Relaxed structures: amorphous Fe62Co28B10

A learned potential made each cell by melting and quenching, and DFT then relaxed it at 0 K.

A cell of the glass, with its volume free (10 B, 28 Co and 62 Fe atoms), relaxed in r2SCAN:
100
Lattice="10.3515 0 0 0 10.3515 0 0 0 10.3515" pbc="T T T"
Fe 6.362 6.659 0.031
Fe 8.7 7.692 0.017
Co 6.733 1.678 0.086
Fe 3.978 8.273 0.13
Fe 1.133 8.177 0.224
Fe 6.262 9.21 0.206
Fe 4.56 0.592 0.284
Fe 0.278 3.116 0.279
Fe 8.371 10.141 0.402
Fe 2.292 4.427 0.577
Fe 4.201 5.8 0.567
Fe 0.735 0.639 0.935
B 9.925 9.053 1.248
Fe 8.842 1.805 1.314
Co 4.649 2.732 1.451
Co 2.797 9.884 1.541
Fe 2.19 6.72 1.692
Fe 7.078 3.244 1.831
B 4.898 9.497 1.85
Fe 2.335 2.33 1.958
Fe 7.713 6.089 2.049
Fe 9.181 4.2 2.095
Fe 5.827 7.642 2.145
Fe 5.633 5.052 2.243
Fe 9.912 7.046 2.225
Fe 6.646 0.486 2.3
Co 8.014 8.716 2.299
B 4.102 6.529 2.561
Co 1.125 8.734 2.687
Co 9.534 0.122 2.773
Fe 0.18 2.346 2.85
Fe 3.379 4.571 2.822
Fe 0.992 4.827 2.81
Fe 4.249 0.696 3.07
Co 3.661 8.439 3.229
B 3.626 2.648 3.526
Fe 1.763 0.478 3.662
B 9.143 5.648 3.654
Fe 8.159 2.107 3.814
Co 5.58 2.992 3.764
Fe 7.406 4.489 4.016
Co 7.834 7.274 4.134
Co 5.829 8.869 4.181
Co 5.23 6.206 4.268
Fe 2.725 6.459 4.317
Co 9.951 8.876 4.466
Fe 1.843 2.815 4.554
Fe 7.971 9.93 4.59
Fe 6.018 0.94 4.737
Fe 9.96 4.011 4.709
Fe 0.239 6.633 4.779
Co 10.057 1.276 4.979
B 3.759 1.853 5.102
Fe 1.899 8.84 5.055
Fe 3.994 4.066 5.17
B 6.901 2.745 5.384
Co 3.918 10.207 5.419
Co 4.087 7.927 5.729
Fe 1.779 4.782 5.83
Fe 8.355 5.719 5.798
Co 1.886 0.941 6.102
Co 6.133 4.495 6.082
Fe 6.283 7.01 6.202
B 0.304 8.215 6.299
Co 8.479 3.435 6.398
Co 8.581 8.096 6.396
Fe 6.088 9.541 6.503
Fe 7.792 1.108 6.578
Fe 5.316 2.111 6.659
Co 0.365 2.817 6.712
Fe 1.941 6.984 6.73
Fe 9.985 10.216 6.841
Fe 4.017 5.803 6.987
Fe 2.94 2.902 7.164
Fe 10.293 5.484 7.166
Fe 1.805 9.304 7.502
Fe 3.779 0.602 7.872
Co 4.018 8.458 7.981
Co 6.159 5.415 8.223
Fe 8.272 6.42 8.224
Fe 7.137 3.109 8.295
Fe 10.338 7.695 8.293
Fe 1.113 1.421 8.434
Fe 6.256 8.011 8.443
Co 8.198 9.28 8.355
Fe 6.353 0.438 8.561
Co 9.503 3.821 8.617
Co 1.533 4.308 8.559
Fe 8.936 1.445 8.911
Co 4.87 2.423 9.009
Co 3.859 4.488 8.976
B 4.611 6.647 9.013
Fe 2.433 6.626 9.172
Fe 10.293 9.781 9.351
Co 2.451 9.992 9.586
Fe 2.721 2.189 9.925
B 8.225 3.097 10.22
Fe 6.052 4.145 10.252
Fe 8.325 5.108 10.252
Fe 0.28 5.778 10.346

A cell of the glass, with its volume free (10 B, 28 Co and 62 Fe atoms), relaxed in r2SCAN:
100
Lattice="10.3278 0 0 0 10.3278 0 0 0 10.3278" pbc="T T T"
Co 8.665 0.183 0.056
Co 6.699 6.775 0.13
Co 2.949 4.265 0.307
Fe 0.726 9.337 0.3
Fe 2.611 0.971 0.434
B 8.578 5.902 0.443
Co 0.166 6.528 0.432
Fe 2.49 7.107 0.541
Fe 8.928 2.453 0.935
Co 4.854 0.343 1.043
B 6.842 0.546 1.04
Co 1.261 2.842 1.328
Fe 4.821 8.067 1.251
Fe 6.351 2.55 1.449
B 9.313 9.2 1.637
Fe 7.124 4.95 1.703
Co 2.556 9.386 1.724
Co 3.997 2.737 1.844
Fe 9.495 4.664 1.823
Co 4.332 5.551 1.78
Fe 7.181 8.844 1.825
Fe 1.557 5.285 1.936
Fe 0.264 0.536 2.111
Co 8.665 7.033 2.303
Fe 0.659 7.809 2.387
Co 8.111 0.667 2.476
Fe 6.039 6.691 2.995
Co 3.187 7.389 2.972
Fe 2.256 1.386 3.12
Fe 8.02 2.997 3.198
Co 5.891 1.411 3.392
Fe 5.503 4.042 3.364
B 10.173 5.831 3.359
Fe 0.34 3.432 3.491
Fe 2.894 3.901 3.524
Fe 3.951 9.712 3.471
B 9.442 1.616 3.635
Fe 9.224 9.346 3.693
Co 6.521 9.638 3.938
Co 1.544 9.275 3.961
Fe 8.216 5.213 4.064
Fe 1.658 5.88 4.274
Co 4.08 5.783 4.415
Co 4.077 1.963 4.542
Fe 7.53 7.658 4.594
Co 0.318 0.733 4.883
Fe 10.148 7.452 4.858
Fe 7.894 0.915 4.992
Fe 5.081 7.91 4.951
B 4.861 10.231 5.149
Fe 6.816 3.199 5.21
Co 10.171 4.925 5.443
Fe 1.788 2.839 5.486
Fe 6.307 5.569 5.455
Fe 2.653 7.722 5.454
Fe 2.634 0.397 5.562
Fe 9.421 2.721 5.59
Fe 4.513 3.855 5.853
Fe 8.705 9.241 6.062
Fe 5.674 1.365 6.299
Fe 2.505 5.015 6.385
Co 8.435 6.571 6.471
Fe 6.275 9.346 6.457
B 6.478 7.305 6.643
Fe 0.989 9.085 6.577
B 9.204 0.903 6.705
B 7.722 2.157 6.753
Fe 4.498 6.417 6.81
Fe 0.742 6.501 6.895
Fe 3.88 9.255 6.91
Fe 8.135 4.309 6.954
Co 0.781 1.482 7.19
Co 3.512 2.008 7.21
B 9.666 7.949 7.344
Fe 0.438 3.984 7.502
Co 7.483 0.43 7.822
Co 6.097 3.107 7.863
Co 2.791 7.432 8.021
Fe 6.477 5.702 8.197
Fe 7.741 8.166 8.211
Fe 3.982 4.402 8.263
Fe 9.771 9.926 8.33
Fe 2.115 0.042 8.412
Fe 9.06 2.392 8.399
Co 5.356 8.025 8.418
Fe 4.87 0.402 8.512
Fe 9.247 6.006 8.667
Fe 2.058 2.812 8.902
Fe 0.752 7.886 8.869
Co 1.733 5.513 8.989
Co 4.316 6.322 9.608
Fe 6.817 1.745 9.657
Fe 4.365 2.337 9.746
Fe 7.837 4.153 9.757
Fe 3.546 9.04 9.773
Fe 0.379 1.369 9.876
Fe 6.386 9.448 9.905
Fe 0.107 4.112 10.009
Fe 5.478 4.358 10.315
Fe 8.804 8.058 10.291

A cell of the glass, with its volume free (10 B, 28 Co and 62 Fe atoms), relaxed in r2SCAN:
100
Lattice="10.3333 0 0 0 10.3333 0 0 0 10.3333" pbc="T T T"
Fe 1.507 9.466 0.101
Co 2.086 1.642 0.296
Fe 6.683 8.748 0.322
B 8.185 2.941 0.415
Co 7.962 4.983 0.364
Co 0.16 5.679 0.406
Fe 4.641 7.195 0.45
Fe 5.43 4.896 0.623
Co 8.602 7.346 0.575
Fe 2.176 6.955 0.653
Fe 3.951 9.558 0.74
Fe 6.189 2.688 1.016
Fe 2.931 4.589 1.35
Fe 9.973 3.54 1.455
Fe 6.161 0.357 1.681
Fe 0.219 0.692 1.664
Fe 4.046 1.752 1.657
Co 0.252 8.123 1.664
Co 8.328 9.625 1.811
Fe 6.854 6.478 1.98
Fe 8.222 1.671 2.136
Co 2.314 0.142 2.389
Co 9.332 5.813 2.408
Fe 7.472 4.054 2.532
Co 3.028 8.259 2.523
Co 5.65 8.378 2.457
Fe 1.732 2.779 2.551
Fe 1.338 6.124 2.791
Fe 4.34 6.287 2.825
Fe 4.952 3.875 2.992
B 10.086 2.145 3.145
Co 8.629 7.905 3.275
Fe 4.472 10.209 3.281
Co 6.03 1.874 3.538
B 6.226 5.375 3.722
Fe 9.279 0.232 3.873
Fe 0.104 4.22 3.915
Fe 2.818 4.562 3.948
Co 0.76 8.812 3.851
Fe 6.859 9.811 3.957
Fe 3.378 1.877 4.083
Co 1.138 1.027 4.188
Co 8.569 2.827 4.307
Co 8.227 5.388 4.479
Fe 2.673 7.075 4.54
Fe 6.804 7.216 4.653
Fe 10.124 6.819 4.785
Fe 4.736 8.276 4.809
Co 2.771 9.729 4.811
Fe 6.567 3.726 5.077
Fe 4.753 5.602 5.226
Co 1.671 3.141 5.35
Fe 4.981 0.713 5.614
Fe 7.517 1.142 5.572
Fe 8.76 8.968 5.582
Co 4.388 3.222 5.655
Fe 10.034 1.887 5.875
Fe 1.499 5.408 5.919
Fe 0.547 9.964 6.031
Fe 9.624 4.599 6.362
Co 1.559 7.837 6.388
Fe 6.471 9.281 6.463
Co 2.478 1.225 6.567
Co 8.244 6.967 6.655
B 10.27 6.612 6.881
Co 3.822 9.011 6.856
B 6.225 2.908 6.957
Fe 3.436 6.503 7.002
Co 5.8 7.065 6.981
Fe 7.34 4.869 7.101
Co 8.343 2.63 7.34
Fe 2.806 3.989 7.439
B 1.95 9.499 7.515
Fe 8.859 0.205 7.598
B 4.883 0.107 7.708
Fe 4.485 2.137 7.745
Co 0.659 3.053 7.695
Co 6.623 0.99 7.847
Fe 5.095 4.738 7.832
Fe 0.069 8.485 8.042
Fe 0.785 0.694 8.319
Fe 1.187 5.963 8.42
Fe 7.725 8.556 8.43
B 2.435 2.209 8.558
B 4.642 6.951 8.649
Fe 9.158 6.383 8.742
Fe 3.136 0.225 8.827
Co 5.269 8.841 8.847
Fe 2.741 8 8.881
Fe 6.658 3.26 9.078
Fe 9.312 4.013 9.081
Fe 6.653 6.431 9.252
Fe 3.405 5.485 9.423
Fe 5.234 0.909 9.814
Fe 4.013 3.149 9.796
Fe 1.476 3.785 9.806
Fe 9.885 1.836 9.948
B 0.351 7.591 9.907
Fe 7.685 0.945 10.011
Fe 9.439 9.475 10.002

A cell of the glass, with its volume free (10 B, 28 Co and 62 Fe atoms), relaxed in r2SCAN:
100
Lattice="10.355 0 0 0 10.355 0 0 0 10.355" pbc="T T T"
Co 6 1.83 0.154
Fe 5.552 4.103 0.207
Fe 7.975 7.041 0.269
Fe 1.607 6.07 0.45
Co 2.042 1.816 0.898
Co 10.217 7.808 0.936
Co 10.353 0.341 0.977
B 4.132 2.275 1.026
Fe 2.022 9.71 1.033
Fe 9.715 2.568 1.11
Co 3.308 4.09 1.231
Fe 8.34 9.21 1.225
Co 4.112 6.283 1.572
Co 0.966 4.04 1.729
Fe 4.25 8.856 1.672
Co 7.414 2.823 1.796
Fe 6.288 0.188 1.883
Fe 6.526 5.447 1.965
Co 2.194 7.659 2.024
Fe 8.835 4.662 2.195
Fe 6.32 7.917 2.153
Fe 3.771 0.762 2.441
Co 8.624 0.788 2.562
Co 5.26 2.831 2.662
Fe 8.432 7.056 2.712
Fe 0.233 6.234 2.757
Co 0.043 9.06 2.933
Fe 0.66 1.109 3.116
Fe 2.764 2.821 3.1
Co 2.392 5.399 3.149
Fe 4.631 4.882 3.573
Fe 7.709 9.274 3.71
Fe 2.634 9.491 3.654
Co 4.157 7.267 3.806
Fe 8.916 2.628 3.939
Fe 6.652 1.421 4.03
Fe 0.583 3.853 3.989
Fe 7.065 4.209 4.095
Fe 5.276 9.33 4.053
Co 1.563 7.49 4.238
B 2.29 1.1 4.414
Fe 6.769 6.765 4.531
Co 4.283 1.214 4.717
B 0.808 5.739 4.747
Co 9.454 7.86 4.746
Co 9.125 5.325 4.94
Fe 8.889 0.427 5.205
Fe 0.784 9.585 5.338
Fe 0.597 1.764 5.484
Fe 2.716 2.981 5.451
Fe 5.161 3.281 5.485
Fe 2.823 5.695 5.501
Fe 2.983 8.314 5.845
Co 5.142 5.598 5.869
B 4.307 9.941 5.917
Fe 7.592 8.618 6.143
Fe 6.235 0.126 6.193
Co 7.109 2.299 6.31
Co 0.888 4.422 6.325
Fe 5.29 7.993 6.3
Fe 2.49 0.405 6.415
Fe 9.274 3.114 6.426
B 8.756 6.894 6.446
Fe 0.649 6.962 6.469
Fe 7.266 4.799 6.654
Fe 9.686 8.929 7.076
Fe 4.272 1.658 7.274
B 0.603 0.369 7.453
Fe 3.467 4.199 7.457
Co 8.745 0.759 7.627
Fe 1.622 2.504 7.606
Co 9.293 5.314 7.633
Fe 3.392 6.874 7.657
Fe 1.688 8.751 7.936
B 6.308 9.055 7.863
Fe 7.384 7.136 8.05
Fe 4.212 9.558 8.022
Co 5.793 3.35 8.211
Fe 5.456 5.675 8.201
B 0.013 3.759 8.273
Fe 1.407 5.543 8.339
Fe 6.369 0.83 8.459
B 5.244 7.777 8.522
Fe 8.123 2.935 8.761
Fe 9.913 7.194 8.906
Co 8.066 9.199 8.913
Fe 2.163 0.657 9.035
Fe 10.273 1.829 9.115
Co 3.72 2.633 9.406
Co 7.48 5.093 9.415
Fe 10.304 9.667 9.361
Fe 3.583 5.288 9.628
Fe 1.592 3.611 9.786
Fe 3.425 7.937 9.84
B 1.338 8.051 9.944
Fe 9.768 4.865 10.143
Fe 6.087 9.087 10.111
Fe 4.174 0.341 10.305
Fe 8.166 0.89 10.288
Co 5.661 6.744 10.319
